Relaxed structures from a DFT study of an O vacancy holding one H in amorphous In-Zn oxide (In:Zn = 1:2)

They can include metastable forms and reference structures, such as a clean host or a free molecule. Learned potentials proposed many of the starting structures, and made any amorphous part.

A periodic cell (In24O84Zn48), relaxed in r2SCAN:
156
Lattice="12.4378 0 0 0 12.4378 0 0 0 12.4378" pbc="T T T"
Zn 3.982 7.79 0
O 12.383 2.009 0.231
In 12.429 12.192 0.152
In 11.559 8.406 0.263
O 10.274 12.121 0.282
O 2.059 12.337 0.432
In 1.974 2.859 0.504
O 6.547 0.898 0.819
Zn 11.806 5.406 0.839
O 7.702 10.227 0.953
O 4.509 10.499 0.977
Zn 8.422 1.473 1.129
O 1.408 4.918 1.289
Zn 6.283 11.486 1.299
O 3.829 3.194 1.673
Zn 5.89 3.383 1.691
Zn 2.84 11.297 1.81
In 3.643 5.375 1.937
O 8.855 6.883 1.924
O 12.233 7.207 1.883
O 10.679 9.536 1.874
O 3.708 7.514 1.961
Zn 11.659 2.102 2.058
Zn 1.757 7.979 2.062
O 11.18 4.126 2.245
Zn 10.171 11.762 2.211
Zn 4.886 9.054 2.289
O 12.191 12.062 2.348
In 8.578 9.053 2.402
O 7.614 2.799 2.465
O 9.911 1.372 2.625
O 5.699 5.133 2.644
Zn 7.079 6.392 2.553
O 1.153 2.478 2.715
O 1.803 9.847 2.77
O 6.607 8.267 2.861
Zn 12.3 10.126 2.86
Zn 10.6 7.011 2.991
In 9.367 3.65 3.2
O 6.05 12.015 3.198
O 3.025 0.295 3.345
Zn 1.077 0.536 3.401
In 0.664 4.64 3.373
Zn 6.631 1.434 3.539
O 8.996 10.891 3.537
In 3.24 2.544 3.606
O 2.806 4.771 3.832
O 4.47 9.68 4.175
Zn 4.46 11.675 4.224
O 5.313 2.699 4.312
O 11.693 6.075 4.334
O 9.453 8.026 4.269
O 8.146 5.027 4.377
O 1.947 7.456 4.362
Zn 7.278 11.288 4.496
Zn 5.986 4.618 4.605
Zn 9.527 0.863 4.684
Zn 5.932 8.424 4.734
O 11.887 9.679 4.735
Zn 0.074 7.823 4.89
In 2.573 9.34 4.903
O 9.999 2.767 5.004
O 7.622 0.694 5.096
Zn 3.348 6.236 5.091
O 0.505 0.757 5.241
O 5.291 6.645 5.181
In 9.831 9.873 5.223
Zn 8.56 6.697 5.264
O 0.443 3.912 5.374
O 7.287 9.631 5.476
Zn 11.809 2.259 5.632
O 2.957 2.281 5.726
Zn 12.214 11.464 5.807
O 1.694 10.862 5.912
O 10.249 11.925 5.892
Zn 2.391 0.338 6.02
Zn 4.888 1.818 6.001
Zn 8.443 3.791 6.026
O 4.376 12.293 6.035
In 11.705 5.384 6.4
O 6.449 4.392 6.611
In 1.993 3.767 6.824
O 12.37 7.385 6.778
O 3.144 5.52 6.914
Zn 7.399 0.689 7.031
Zn 6.03 6.282 6.962
O 7.854 7.138 6.984
O 9.867 4.788 7.063
O 2.756 8.634 7.246
O 9.826 9.453 7.304
O 8.268 2.387 7.374
In 7.596 9.287 7.476
O 11.843 2.347 7.576
O 5.618 1.466 7.745
Zn 1.635 6.938 7.794
O 7.849 11.476 7.921
O 12.156 11.55 7.925
O 0.66 5.116 7.971
In 1.636 10.323 8
Zn 11.324 8.35 8.059
In 9.967 11.633 8.081
O 2.429 12.344 8.078
In 4.522 12.125 8.215
Zn 8.825 5.994 8.264
In 9.994 2.924 8.43
O 5.429 10.215 8.392
In 6.555 3.285 8.464
In 0.591 0.968 8.586
O 1.958 2.663 8.648
O 5.415 7.036 8.637
Zn 3.949 5.675 8.698
In 4.046 8.628 8.99
O 10.243 7.007 9.152
O 0.322 9.121 9.186
O 10.032 0.963 9.292
O 8.26 4.436 9.28
Zn 0.532 3.908 9.448
O 7.632 8.925 9.539
O 4.824 4.191 9.568
O 2.62 6.866 9.579
Zn 6.832 10.852 9.628
Zn 9.513 8.608 9.93
Zn 3.215 3.173 10.037
O 11.142 3.77 10.04
O 2.841 10.125 9.957
O 10.086 10.5 9.97
Zn 11.991 10.805 10.042
O 6.996 2.141 10.169
Zn 6.497 7.554 10.295
O 0.667 0.048 10.466
Zn 8.529 0.947 10.474
Zn 10.764 5.694 10.491
O 4.595 12.222 10.474
Zn 1.479 9.155 10.908
Zn 2.634 0.164 11.028
O 1.683 4.058 11.043
O 4.974 8.634 11.048
O 7.559 11.818 11.021
In 8.044 4.007 11.335
Zn 5.322 5.041 11.358
Zn 4.425 10.489 11.409
In 5.561 1.49 11.534
O 3.436 1.974 11.518
In 1.815 6.091 11.466
O 7.022 6.156 11.48
Zn 10.96 2.637 11.591
O 12.136 6.484 11.643
O 9.134 2.271 11.947
O 9.589 8.441 11.887
O 0.018 10.105 11.898
In 9.068 10.651 11.892
O 9.709 5.147 12.07
O 6.178 3.559 12.248
O 3.837 5.796 12.252
Zn 8.666 6.767 12.416
O 1.976 8.017 12.37

A periodic cell (HIn24O83Zn48, charge +1), relaxed in r2SCAN:
156
Lattice="12.4378 0 0 0 12.4378 0 0 0 12.4378" pbc="T T T"
Zn 8.517 6.742 0.017
In 11.576 8.344 0.224
In 12.428 12.19 0.179
O 12.388 1.999 0.264
O 10.273 12.051 0.336
O 2.06 12.358 0.427
In 1.99 2.832 0.481
O 6.53 0.918 0.774
Zn 11.91 5.419 0.893
O 7.666 10.214 0.943
O 4.516 10.51 0.973
Zn 8.377 1.526 1.127
O 1.436 4.872 1.281
Zn 6.266 11.519 1.267
O 3.808 3.165 1.658
Zn 5.858 3.378 1.651
H 8.444 6.732 1.686
O 12.422 7.206 1.84
Zn 2.849 11.322 1.81
In 3.617 5.372 1.913
O 3.753 7.524 1.926
Zn 1.838 8.046 2.03
O 10.697 9.244 1.984
Zn 11.678 2.194 2.091
O 11.183 4.19 2.274
Zn 4.928 9.053 2.275
Zn 10.162 11.917 2.273
In 8.55 9.128 2.425
O 12.176 12.03 2.376
O 7.586 2.81 2.453
O 9.927 1.463 2.636
O 5.632 5.111 2.604
Zn 7.074 6.332 2.613
O 1.136 2.486 2.753
O 6.656 8.233 2.845
O 1.833 9.879 2.785
Zn 12.327 10.144 2.886
In 9.335 3.703 3.179
Zn 11.017 7.506 3.153
O 6.072 12.06 3.172
O 3.006 0.306 3.352
Zn 1.052 0.554 3.427
In 0.679 4.678 3.399
O 9.033 10.928 3.509
Zn 6.622 1.476 3.553
In 3.226 2.555 3.602
O 2.801 4.783 3.835
O 8.056 5.17 4.115
O 9.394 7.976 4.133
O 4.577 9.712 4.162
Zn 4.482 11.722 4.194
O 5.291 2.711 4.332
O 11.865 6.21 4.36
O 2.076 7.532 4.407
Zn 7.291 11.333 4.47
Zn 5.992 4.62 4.561
Zn 6.021 8.414 4.725
O 11.832 9.635 4.729
Zn 9.519 0.912 4.757
O 9.937 2.836 5.015
In 2.708 9.407 4.95
O 7.612 0.724 5.104
Zn 3.39 6.238 5.089
O 5.321 6.643 5.149
Zn 0.295 7.914 5.057
In 9.771 9.835 5.226
O 0.443 0.769 5.261
Zn 8.746 6.593 5.325
O 0.388 3.918 5.382
O 7.38 9.672 5.434
O 2.924 2.277 5.723
Zn 11.762 2.284 5.657
Zn 12.167 11.458 5.802
O 1.648 10.863 5.896
O 10.206 11.904 5.895
Zn 2.352 0.338 6.018
Zn 4.851 1.808 5.999
O 4.342 12.28 6.026
Zn 8.464 3.789 6.053
In 11.712 5.453 6.383
O 6.55 4.398 6.566
O 9.688 5.275 6.595
In 1.961 3.772 6.808
O 3.112 5.521 6.906
Zn 6.062 6.299 6.921
O 12.408 7.433 6.874
Zn 7.391 0.671 7.035
O 7.806 7.226 6.958
O 2.772 8.682 7.244
O 9.821 9.436 7.309
O 8.313 2.357 7.382
In 7.557 9.309 7.474
O 11.74 2.35 7.604
O 5.622 1.461 7.727
Zn 1.648 6.929 7.82
O 7.839 11.474 7.943
O 12.134 11.549 7.919
O 0.611 5.102 7.966
In 1.61 10.334 8.002
Zn 11.309 8.369 8.128
In 9.955 11.571 8.095
O 2.408 12.349 8.076
Zn 8.807 6.056 8.216
In 4.504 12.116 8.2
In 6.567 3.281 8.423
O 5.435 10.208 8.357
In 0.553 0.963 8.585
O 1.9 2.655 8.623
In 9.944 2.786 8.584
O 5.396 7.033 8.593
Zn 3.962 5.666 8.667
In 4.04 8.639 8.983
O 8.382 4.408 9.189
O 10.233 6.985 9.175
O 0.32 9.15 9.229
O 10.037 0.85 9.378
Zn 0.497 3.908 9.452
O 4.824 4.158 9.513
O 7.62 8.938 9.549
O 2.633 6.858 9.558
Zn 6.801 10.846 9.641
Zn 3.189 3.162 9.989
Zn 9.465 8.551 9.984
O 2.85 10.158 9.963
O 10.081 10.433 10.005
O 7.036 2.166 10.142
O 11.122 3.749 10.088
Zn 11.971 10.811 10.085
Zn 6.475 7.549 10.233
O 4.616 12.221 10.444
O 0.641 0.04 10.475
Zn 8.512 0.906 10.537
Zn 10.702 5.673 10.539
Zn 1.491 9.198 10.924
Zn 2.626 0.143 11.005
O 1.679 4.056 11.019
O 4.981 8.641 11.02
O 7.531 11.791 11.048
In 8.024 3.998 11.28
Zn 5.29 5.021 11.317
In 1.821 6.09 11.432
O 7 6.108 11.352
Zn 4.426 10.493 11.411
In 5.55 1.504 11.486
O 3.426 1.962 11.466
Zn 10.964 2.637 11.655
O 12.122 6.441 11.652
O 9.131 2.269 11.944
In 9.049 10.626 11.896
O 9.543 8.377 11.957
O 0.003 10.093 11.95
O 9.608 5.171 12.093
O 6.16 3.55 12.208
O 3.828 5.786 12.226
O 2.006 8.014 12.325
Zn 4.009 7.775 12.405

A periodic cell (HIn24O83Zn48, charge +1), relaxed in HSE06:
156
Lattice="12.4378 0 0 0 12.4378 0 0 0 12.4378" pbc="T T T"
Zn 8.489 6.747 0.002
In 11.55 8.344 0.223
In 0.004 12.17 0.183
O 12.408 1.992 0.261
O 10.307 12.036 0.317
O 2.056 12.274 0.399
In 1.98 2.885 0.481
O 6.514 0.924 0.753
Zn 11.938 5.439 0.922
O 7.716 10.253 0.97
O 4.536 10.507 0.97
Zn 8.349 1.56 1.115
O 1.431 4.874 1.309
Zn 6.276 11.526 1.268
O 3.792 3.183 1.666
Zn 5.857 3.4 1.655
H 8.449 6.759 1.688
O 12.421 7.233 1.83
Zn 2.872 11.318 1.809
In 3.616 5.382 1.923
O 3.755 7.524 1.909
Zn 1.843 8.065 1.975
O 10.689 9.235 1.985
Zn 11.676 2.209 2.072
O 11.174 4.194 2.29
Zn 4.927 9.051 2.278
Zn 10.169 11.928 2.255
In 8.559 9.136 2.436
O 12.185 12.027 2.374
O 7.581 2.813 2.468
O 9.921 1.468 2.616
O 5.628 5.124 2.604
Zn 7.074 6.343 2.634
O 1.133 2.494 2.763
O 6.668 8.25 2.848
O 1.837 9.872 2.782
Zn 12.327 10.143 2.883
In 9.338 3.682 3.19
Zn 11.022 7.506 3.159
O 6.086 12.063 3.179
O 3.011 0.313 3.347
Zn 1.055 0.565 3.425
In 0.684 4.659 3.415
O 9.06 10.928 3.52
Zn 6.623 1.478 3.576
In 3.225 2.565 3.601
O 2.798 4.791 3.833
O 8.07 5.158 4.114
O 9.402 7.981 4.142
O 4.567 9.726 4.161
Zn 4.495 11.74 4.2
O 5.282 2.714 4.333
O 11.89 6.205 4.357
O 2.097 7.547 4.449
Zn 7.314 11.331 4.466
Zn 6 4.619 4.563
Zn 6.012 8.429 4.723
O 11.844 9.621 4.722
Zn 9.513 0.897 4.767
In 2.694 9.431 4.909
O 9.941 2.814 5.014
O 7.613 0.718 5.117
Zn 3.398 6.241 5.103
O 5.334 6.643 5.148
Zn 0.312 7.903 5.073
In 9.798 9.835 5.218
O 0.449 0.764 5.262
Zn 8.762 6.582 5.324
O 0.39 3.916 5.395
O 7.383 9.668 5.439
O 2.914 2.294 5.716
Zn 11.773 2.281 5.681
Zn 12.176 11.459 5.813
O 1.654 10.851 5.901
O 10.215 11.893 5.902
Zn 2.353 0.338 6.014
Zn 4.832 1.818 6.007
O 4.333 12.294 6.032
Zn 8.478 3.781 6.069
In 11.727 5.452 6.377
O 6.558 4.391 6.582
O 9.714 5.265 6.59
In 1.962 3.772 6.817
O 3.11 5.507 6.911
Zn 6.079 6.3 6.917
O 12.406 7.413 6.88
Zn 7.389 0.667 7.048
O 7.826 7.211 6.959
O 2.765 8.688 7.269
O 9.841 9.431 7.291
O 8.317 2.355 7.399
In 7.616 9.293 7.453
O 11.734 2.325 7.628
O 5.622 1.46 7.727
Zn 1.66 6.932 7.817
O 7.86 11.454 7.923
O 12.136 11.552 7.923
O 0.611 5.09 7.956
In 1.616 10.332 8.002
Zn 11.317 8.354 8.137
In 9.963 11.564 8.095
O 2.404 12.344 8.075
Zn 8.835 6.036 8.214
In 4.493 12.13 8.209
In 6.565 3.275 8.427
O 5.411 10.244 8.37
In 0.562 0.951 8.584
O 1.893 2.65 8.623
In 9.942 2.761 8.597
O 5.377 7.049 8.571
Zn 3.963 5.678 8.669
In 4.042 8.662 8.974
O 8.377 4.391 9.191
O 10.234 6.983 9.191
O 0.322 9.165 9.219
O 10 0.836 9.377
Zn 0.483 3.9 9.442
O 4.812 4.157 9.512
O 7.617 8.919 9.508
O 2.629 6.856 9.563
Zn 6.827 10.827 9.609
Zn 3.171 3.171 9.999
Zn 9.451 8.546 9.992
O 2.846 10.162 9.963
O 10.075 10.424 9.995
O 6.999 2.167 10.148
O 11.114 3.729 10.091
Zn 11.964 10.809 10.084
Zn 6.451 7.554 10.208
O 4.591 12.253 10.449
O 0.62 0.051 10.472
Zn 8.468 0.9 10.534
Zn 10.698 5.658 10.56
Zn 1.485 9.206 10.919
Zn 2.611 0.16 11.006
O 1.659 4.076 11.021
O 4.972 8.65 11.006
O 7.535 11.756 11.039
In 8.017 3.995 11.271
Zn 5.283 5.017 11.321
O 6.974 6.118 11.335
In 1.814 6.102 11.411
Zn 4.416 10.505 11.402
In 5.519 1.523 11.495
O 3.401 1.985 11.492
Zn 10.964 2.574 11.632
O 12.117 6.442 11.665
O 9.12 2.267 11.928
O 12.426 10.071 11.944
In 9.062 10.634 11.894
O 9.531 8.387 11.959
O 9.565 5.174 12.082
O 6.168 3.556 12.213
O 3.807 5.768 12.232
O 2.01 8.007 12.305
Zn 4.006 7.754 12.38

A periodic cell (In24O84Zn48), relaxed in HSE06:
156
Lattice="12.4378 0 0 0 12.4378 0 0 0 12.4378" pbc="T T T"
O 12.393 2.005 0.227
In 0.003 12.176 0.155
In 11.532 8.409 0.263
O 10.31 12.106 0.254
O 2.05 12.298 0.421
In 1.96 2.895 0.513
O 6.525 0.909 0.8
Zn 11.853 5.421 0.872
O 7.758 10.285 0.983
O 4.524 10.508 0.968
Zn 8.388 1.508 1.122
O 1.396 4.913 1.32
Zn 6.288 11.499 1.301
O 3.813 3.211 1.685
Zn 5.89 3.401 1.695
Zn 2.864 11.308 1.805
In 3.636 5.381 1.946
O 8.835 6.91 1.924
O 12.224 7.232 1.878
O 3.714 7.512 1.942
O 10.677 9.541 1.873
Zn 11.648 2.104 2.039
Zn 1.764 7.994 2.014
Zn 10.171 11.761 2.186
O 11.167 4.123 2.26
Zn 4.869 9.065 2.286
O 12.194 12.067 2.346
In 8.585 9.067 2.408
O 7.609 2.801 2.485
Zn 7.042 6.438 2.524
O 9.896 1.365 2.605
O 5.695 5.148 2.639
O 1.151 2.484 2.721
O 1.804 9.846 2.75
O 6.604 8.304 2.855
Zn 12.3 10.133 2.853
Zn 10.598 7.011 2.995
In 9.371 3.619 3.219
O 6.068 12.015 3.208
O 3.031 0.306 3.342
Zn 1.082 0.548 3.397
In 0.661 4.613 3.394
Zn 6.635 1.433 3.57
In 3.241 2.555 3.609
O 9.023 10.887 3.558
O 2.798 4.78 3.829
O 4.449 9.698 4.167
Zn 4.474 11.695 4.233
O 5.308 2.705 4.312
O 11.702 6.06 4.335
O 9.459 8.034 4.269
O 8.171 4.996 4.397
O 1.968 7.475 4.386
Zn 7.299 11.278 4.502
Zn 6.007 4.619 4.603
Zn 9.527 0.837 4.684
Zn 5.906 8.44 4.728
O 11.921 9.665 4.728
In 2.547 9.372 4.85
Zn 0.096 7.798 4.901
O 10.013 2.732 5.003
O 7.629 0.684 5.112
Zn 3.355 6.24 5.101
O 0.52 0.75 5.242
O 5.305 6.643 5.176
Zn 8.575 6.686 5.248
In 9.883 9.87 5.208
O 0.448 3.906 5.392
O 7.262 9.62 5.486
Zn 11.823 2.25 5.657
O 2.952 2.302 5.721
Zn 12.233 11.465 5.823
O 1.707 10.85 5.923
O 10.27 11.91 5.898
Zn 2.396 0.339 6.017
Zn 4.873 1.834 6.011
Zn 8.458 3.779 6.043
O 4.37 12.313 6.042
In 11.717 5.372 6.405
O 6.45 4.384 6.626
In 1.997 3.768 6.837
O 12.367 7.357 6.782
O 3.14 5.512 6.916
Zn 7.402 0.685 7.046
Zn 6.051 6.283 6.954
O 7.882 7.116 6.975
O 9.899 4.758 7.078
O 2.752 8.635 7.279
O 9.857 9.441 7.276
O 8.27 2.386 7.395
In 7.672 9.261 7.444
O 11.845 2.317 7.601
O 5.622 1.465 7.746
Zn 1.647 6.937 7.794
O 7.878 11.451 7.894
O 12.163 11.549 7.932
O 0.665 5.102 7.97
In 1.647 10.318 8.004
Zn 11.337 8.329 8.068
In 9.981 11.626 8.079
O 2.426 12.338 8.076
In 4.51 12.147 8.227
Zn 8.851 5.973 8.263
In 10 2.9 8.434
O 5.394 10.26 8.416
In 6.551 3.283 8.47
In 0.607 0.953 8.589
O 5.4 7.053 8.614
O 1.955 2.658 8.652
Zn 3.954 5.689 8.696
In 4.05 8.651 8.983
O 10.246 7.002 9.166
O 0.325 9.13 9.178
O 9.999 0.949 9.287
O 8.237 4.433 9.284
Zn 0.517 3.894 9.443
O 7.633 8.905 9.489
O 4.81 4.194 9.57
O 2.618 6.861 9.587
Zn 6.863 10.832 9.585
Zn 9.5 8.597 9.94
O 11.129 3.75 10.042
O 2.836 10.127 9.962
O 10.085 10.485 9.956
Zn 11.987 10.799 10.042
Zn 3.195 3.189 10.052
O 6.958 2.141 10.174
Zn 6.477 7.562 10.271
O 0.652 0.055 10.467
Zn 8.489 0.945 10.467
Zn 10.758 5.679 10.515
O 4.567 12.259 10.484
Zn 1.474 9.155 10.904
Zn 2.62 0.189 11.038
O 4.965 8.643 11.035
O 7.565 11.784 11.002
O 1.655 4.073 11.052
In 8.037 4.006 11.326
Zn 5.317 5.042 11.364
In 1.808 6.098 11.439
Zn 4.416 10.502 11.393
In 5.529 1.512 11.541
O 3.414 2.003 11.547
O 6.992 6.179 11.476
Zn 10.952 2.579 11.569
O 12.131 6.482 11.657
O 9.117 2.268 11.933
O 9.574 8.453 11.891
O 0.009 10.085 11.897
In 9.079 10.662 11.882
O 9.66 5.153 12.055
O 6.188 3.569 12.254
O 3.813 5.775 12.259
Zn 8.642 6.771 12.417
Zn 3.979 7.765 12.41
O 1.978 8.002 12.353

A periodic cell (In24O84Zn48), relaxed in r2SCAN:
156
Lattice="12.4378 0 0 0 12.4378 0 0 0 12.4378" pbc="T T T"
In 12.41 12.211 0.138
O 12.375 2.028 0.241
In 11.553 8.406 0.25
O 10.248 12.113 0.276
O 2.048 12.355 0.423
In 1.978 2.847 0.488
O 6.548 0.88 0.784
Zn 11.85 5.42 0.858
O 7.687 10.19 0.953
O 4.504 10.483 0.97
Zn 8.419 1.452 1.126
O 1.415 4.908 1.276
Zn 6.282 11.473 1.279
O 3.82 3.184 1.656
Zn 5.889 3.397 1.665
Zn 2.834 11.297 1.792
In 3.648 5.376 1.926
O 8.894 6.869 1.904
O 12.251 7.226 1.866
O 3.7 7.515 1.946
O 10.672 9.537 1.86
Zn 11.66 2.087 2.08
Zn 1.759 7.991 2.058
O 11.175 4.121 2.233
Zn 10.161 11.744 2.205
Zn 4.911 9.027 2.286
O 12.183 12.074 2.337
O 7.604 2.783 2.435
In 8.573 9.018 2.405
O 9.905 1.365 2.635
O 5.686 5.129 2.615
O 1.149 2.473 2.724
Zn 7.167 6.327 2.685
O 1.799 9.858 2.763
Zn 12.295 10.131 2.846
O 6.619 8.219 2.865
Zn 10.615 7.013 2.988
In 9.344 3.665 3.173
O 6.041 12.027 3.174
O 3.015 0.29 3.342
Zn 1.07 0.529 3.413
In 0.671 4.622 3.366
Zn 6.62 1.441 3.523
O 8.985 10.873 3.521
In 3.239 2.537 3.592
O 2.802 4.764 3.825
O 4.494 9.673 4.167
Zn 4.46 11.668 4.207
O 5.304 2.698 4.31
O 8.078 5.068 4.255
O 11.757 6.09 4.296
O 9.457 7.983 4.288
O 1.961 7.476 4.354
Zn 7.271 11.295 4.466
Zn 5.97 4.62 4.584
Zn 9.518 0.865 4.672
Zn 5.969 8.4 4.733
O 11.864 9.691 4.72
Zn 0.09 7.852 4.872
In 2.598 9.351 4.903
O 9.964 2.793 4.996
O 7.612 0.702 5.08
Zn 3.338 6.239 5.077
O 5.271 6.629 5.167
In 9.798 9.848 5.215
O 0.475 0.761 5.25
O 0.414 3.894 5.37
Zn 8.758 6.585 5.396
O 7.295 9.653 5.46
Zn 11.766 2.257 5.637
O 2.947 2.274 5.717
Zn 12.19 11.455 5.79
O 1.682 10.864 5.898
O 10.22 11.915 5.884
Zn 2.378 0.334 6.014
Zn 4.878 1.804 5.988
Zn 8.439 3.791 6.005
O 4.366 12.283 6.024
In 11.708 5.412 6.362
O 6.479 4.387 6.595
O 9.697 5.217 6.66
In 1.975 3.765 6.8
O 12.389 7.408 6.762
O 3.113 5.52 6.904
Zn 6.022 6.287 6.941
Zn 7.407 0.676 7.011
O 7.781 7.192 7
O 2.759 8.646 7.238
O 9.816 9.441 7.304
O 8.303 2.38 7.353
In 7.554 9.294 7.469
O 11.763 2.352 7.584
O 5.63 1.455 7.726
Zn 1.63 6.939 7.777
O 7.831 11.473 7.925
O 12.146 11.551 7.911
O 0.616 5.11 7.951
Zn 11.325 8.346 8.05
In 1.627 10.326 7.989
In 9.952 11.582 8.07
O 2.422 12.346 8.073
Zn 8.794 6.036 8.246
In 4.519 12.112 8.199
In 6.563 3.273 8.433
O 5.425 10.201 8.378
In 9.951 2.804 8.542
In 0.566 0.967 8.572
O 1.923 2.659 8.622
O 5.39 7.016 8.633
Zn 3.937 5.66 8.683
In 4.035 8.619 8.986
O 10.246 6.992 9.136
O 8.365 4.394 9.207
O 0.317 9.128 9.182
O 10.018 0.87 9.329
Zn 0.521 3.911 9.438
O 4.825 4.167 9.535
O 7.623 8.928 9.544
O 2.604 6.852 9.558
Zn 6.82 10.841 9.632
Zn 9.501 8.587 9.916
Zn 3.202 3.16 10.006
O 11.141 3.758 10.042
O 2.841 10.13 9.955
O 10.081 10.471 9.975
Zn 11.978 10.807 10.041
O 7.032 2.148 10.148
Zn 6.49 7.546 10.274
O 0.657 0.049 10.454
Zn 8.538 0.902 10.541
Zn 10.755 5.692 10.484
O 4.604 12.216 10.454
Zn 1.472 9.167 10.903
Zn 2.628 0.153 11.012
O 1.685 4.055 11.022
O 4.972 8.625 11.036
O 7.544 11.785 11.04
In 8.027 3.989 11.29
Zn 5.31 5.036 11.333
In 1.814 6.09 11.449
O 7.049 6.109 11.401
Zn 4.426 10.483 11.404
In 5.562 1.488 11.507
O 3.434 1.965 11.487
O 12.13 6.469 11.638
Zn 10.941 2.769 11.691
O 9.129 2.269 11.948
O 9.585 8.406 11.874
O 0.013 10.114 11.898
In 9.06 10.611 11.899
O 9.7 5.094 12.044
O 6.16 3.546 12.216
O 3.837 5.796 12.233
Zn 8.662 6.725 12.415
Zn 3.976 7.793 12.43
O 1.973 8.015 12.35

A periodic cell (HIn24O83Zn48, net moment 1 μB), relaxed in r2SCAN:
156
Lattice="12.4378 0 0 0 12.4378 0 0 0 12.4378" pbc="T T T"
O 12.355 1.871 0.145
In 0.012 12.099 0.129
O 10.286 12.229 0.207
In 11.497 8.439 0.327
O 2.109 0.056 0.409
In 2.08 2.319 0.454
O 6.526 0.957 0.782
Zn 10.849 5.382 0.907
O 7.537 10.216 0.894
O 4.505 10.592 0.957
Zn 8.447 1.452 1.11
Zn 6.256 11.569 1.282
O 10.316 9.759 1.544
O 3.76 3.099 1.63
Zn 5.854 3.242 1.611
O 1.504 5.588 1.68
H 10.019 6.651 1.773
Zn 2.875 11.402 1.804
Zn 11.619 2.15 1.912
O 3.928 7.513 1.882
In 3.63 5.32 1.978
Zn 6.6 6.582 1.975
Zn 1.966 7.947 2.158
O 12.424 8.152 2.215
Zn 10.262 11.751 2.183
O 11.129 4.071 2.285
Zn 4.84 9.174 2.294
O 12.286 11.889 2.312
In 8.482 9.21 2.418
O 7.603 2.748 2.451
O 5.689 5.048 2.535
O 9.953 1.328 2.616
O 1.126 2.508 2.597
O 6.627 8.277 2.829
O 2.122 9.932 2.865
Zn 0.119 10.032 2.881
Zn 10.888 7.199 3.038
O 6.062 12.057 3.195
O 3.015 0.386 3.345
In 9.334 3.546 3.259
Zn 1.033 0.573 3.357
In 0.68 4.649 3.371
Zn 6.641 1.457 3.593
In 3.243 2.562 3.639
O 9.007 10.975 3.578
O 2.862 4.694 3.914
O 9.421 8.041 4.07
O 4.633 9.726 4.224
Zn 4.452 11.734 4.189
O 5.318 2.727 4.32
O 11.83 6.149 4.339
O 8.183 4.951 4.408
O 2.119 7.52 4.395
Zn 6.08 4.641 4.504
Zn 7.248 11.304 4.524
Zn 9.532 0.777 4.686
Zn 5.995 8.376 4.721
O 11.883 9.679 4.722
Zn 0.266 7.886 4.929
O 9.978 2.685 5.041
In 2.744 9.404 5
O 7.618 0.694 5.135
Zn 3.398 6.197 5.126
O 5.358 6.592 5.125
Zn 8.526 6.705 5.1
O 0.481 0.768 5.188
In 9.831 9.854 5.215
O 0.43 3.916 5.377
O 7.371 9.614 5.442
Zn 11.795 2.258 5.637
O 2.942 2.292 5.783
Zn 12.21 11.467 5.783
O 1.69 10.909 5.912
O 10.253 11.896 5.944
Zn 2.371 0.368 6.018
Zn 4.887 1.865 6.015
O 4.363 12.317 6.008
Zn 8.469 3.77 6.062
In 11.739 5.418 6.401
O 6.481 4.356 6.594
O 12.428 7.401 6.788
In 1.962 3.779 6.875
O 3.104 5.541 6.942
Zn 6.083 6.24 6.924
O 7.905 7.136 6.88
Zn 7.444 0.698 7.065
O 9.916 4.782 7.065
O 2.809 8.748 7.195
O 9.841 9.428 7.298
O 8.329 2.372 7.438
In 7.605 9.286 7.459
O 11.832 2.317 7.574
O 5.649 1.462 7.731
Zn 1.632 6.953 7.852
O 12.171 11.564 7.931
O 0.629 5.118 8.036
In 1.638 10.369 7.999
O 7.912 11.496 7.969
Zn 11.322 8.334 8.052
In 10.014 11.629 8.141
O 2.465 12.378 8.122
Zn 8.85 6.02 8.206
In 4.57 12.104 8.151
O 5.491 10.197 8.317
In 6.56 3.3 8.443
In 10.038 2.988 8.458
O 5.419 7.061 8.528
In 0.59 0.984 8.617
O 1.888 2.71 8.723
Zn 3.92 5.746 8.733
In 4.054 8.675 8.949
O 0.346 9.095 9.15
O 10.265 6.996 9.169
O 8.25 4.484 9.258
O 10.19 1.046 9.487
O 4.771 4.19 9.508
O 2.648 7.027 9.542
O 7.631 8.907 9.505
Zn 0.534 3.979 9.585
Zn 6.847 10.846 9.651
Zn 9.497 8.598 9.939
O 2.811 10.19 10.004
O 10.114 10.471 10.009
O 7.044 2.126 10.117
Zn 3.182 3.206 10.074
O 11.122 3.798 10.13
Zn 12.026 10.729 10.064
Zn 6.46 7.531 10.173
O 4.758 12.095 10.394
Zn 8.551 0.918 10.511
O 0.683 12.414 10.454
Zn 10.679 5.701 10.559
Zn 1.518 8.929 10.799
Zn 2.676 12.37 10.842
O 4.966 8.607 10.993
O 7.634 11.785 11.04
O 3.486 1.798 11.323
Zn 10.942 2.165 11.301
O 1.649 3.959 11.253
In 7.953 3.955 11.287
Zn 5.187 4.972 11.327
In 5.593 1.408 11.429
O 6.821 6.114 11.374
Zn 4.503 10.434 11.436
O 9.487 8.344 11.877
O 0.072 10.04 11.889
O 9.126 2.318 11.961
In 1.576 5.905 11.996
O 11.91 6.414 11.987
In 9.113 10.609 12.008
O 9.394 5.286 12.059
O 6.09 3.496 12.171
O 3.744 5.7 12.279
Zn 3.954 7.674 12.319
Zn 8.294 6.891 12.41
O 1.969 7.939 12.353
